Relaxed structures: Au(111) on Pb-ended PbTiO3(100) (tetragonal perovskite structure)

The metal film is strained to fit the substrate, and the learned potential PET-MAD placed it. DFT then relaxed the substrate's upper half and the film's two nearest planes, with the rest of the film rigid.

The substrate's slab alone (36 O, 12 Pb and 12 Ti atoms), relaxed in r2SCAN+rVV10:
60
Lattice="0 8.43 0 -7.7487 -4.215 0 0 0 31.1551" pbc="T T F"
O -3.875 1.622 5.5
O 0 1.622 5.5
O -3.875 5.837 5.5
O 0 5.837 5.5
O -5.812 -0.522 5.649
O -1.938 -0.522 5.649
O -5.812 3.693 5.649
O -1.938 3.693 5.649
Ti -5.812 -2.273 5.698
Ti -5.812 1.942 5.698
Ti -1.937 1.942 5.698
Ti -1.937 6.157 5.698
Pb -3.874 -0.057 7.38
Pb -3.874 4.158 7.38
Pb 0 4.158 7.38
Pb 0 8.373 7.38
O -5.812 -2.581 7.504
O -5.812 1.634 7.504
O -1.938 1.634 7.504
O -1.938 5.849 7.504
Ti -5.812 -2.249 9.474
O -5.812 -0.485 9.474
O -1.937 -0.485 9.474
O -3.874 1.606 9.474
O 0 1.606 9.474
Ti -5.812 1.966 9.474
Ti -1.937 1.966 9.474
O -5.812 3.73 9.474
O -1.937 3.73 9.474
O -3.874 5.821 9.474
O 0 5.821 9.474
Ti -1.937 6.181 9.474
Pb -3.875 0.032 11.336
Pb 0 0.032 11.336
Pb -3.875 4.247 11.336
Pb 0 4.247 11.336
O -5.812 -2.608 11.375
O -5.812 1.607 11.375
O -1.937 1.607 11.375
O -1.937 5.822 11.375
O -3.874 1.581 13.326
O 0 1.581 13.326
O -3.874 5.796 13.326
O 0 5.796 13.326
Ti -5.811 -2.237 13.375
O -5.811 -0.46 13.375
O -1.937 -0.46 13.375
Ti -5.811 1.978 13.375
Ti -1.937 1.978 13.375
O -5.811 3.755 13.375
O -1.937 3.755 13.375
Ti -1.937 6.193 13.375
O -5.811 -2.625 15.208
Pb -3.875 0.194 15.19
Pb 0 0.194 15.189
O -5.811 1.59 15.208
O -1.937 1.59 15.208
Pb -3.875 4.409 15.19
Pb 0 4.409 15.189
O -1.937 5.805 15.208

The strained film alone (36 Au atoms), relaxed in r2SCAN+rVV10:
36
Lattice="0 8.43 0 -7.7487 -4.215 0 0 0 31.1551" pbc="T T F"
Au -6.37 -1.466 17.513
Au -3.787 -0.061 17.513
Au -6.37 1.344 17.513
Au -1.204 1.344 17.513
Au -3.787 2.749 17.513
Au -6.37 4.154 17.513
Au -1.204 4.154 17.513
Au -3.787 5.559 17.513
Au -1.204 6.964 17.513
Au -7.276 -2.874 19.92
Au -4.693 -1.469 19.92
Au -7.276 -0.064 19.92
Au -2.11 -0.064 19.92
Au -4.693 1.341 19.92
Au -7.276 2.746 19.92
Au -2.11 2.746 19.92
Au -4.693 4.151 19.92
Au -2.11 5.556 19.92
Au -5.597 -2.861 22.262
Au -3.014 -1.456 22.262
Au -5.597 -0.051 22.262
Au -0.431 -0.051 22.262
Au -3.014 1.354 22.262
Au -5.597 2.759 22.262
Au -0.431 2.759 22.262
Au -3.014 4.164 22.262
Au -0.431 5.569 22.262
Au -6.458 -1.456 24.63
Au -3.875 -0.051 24.63
Au -6.458 1.354 24.63
Au -1.292 1.354 24.63
Au -3.875 2.759 24.63
Au -6.458 4.164 24.63
Au -1.292 4.164 24.63
Au -3.875 5.569 24.63
Au -1.292 6.974 24.63
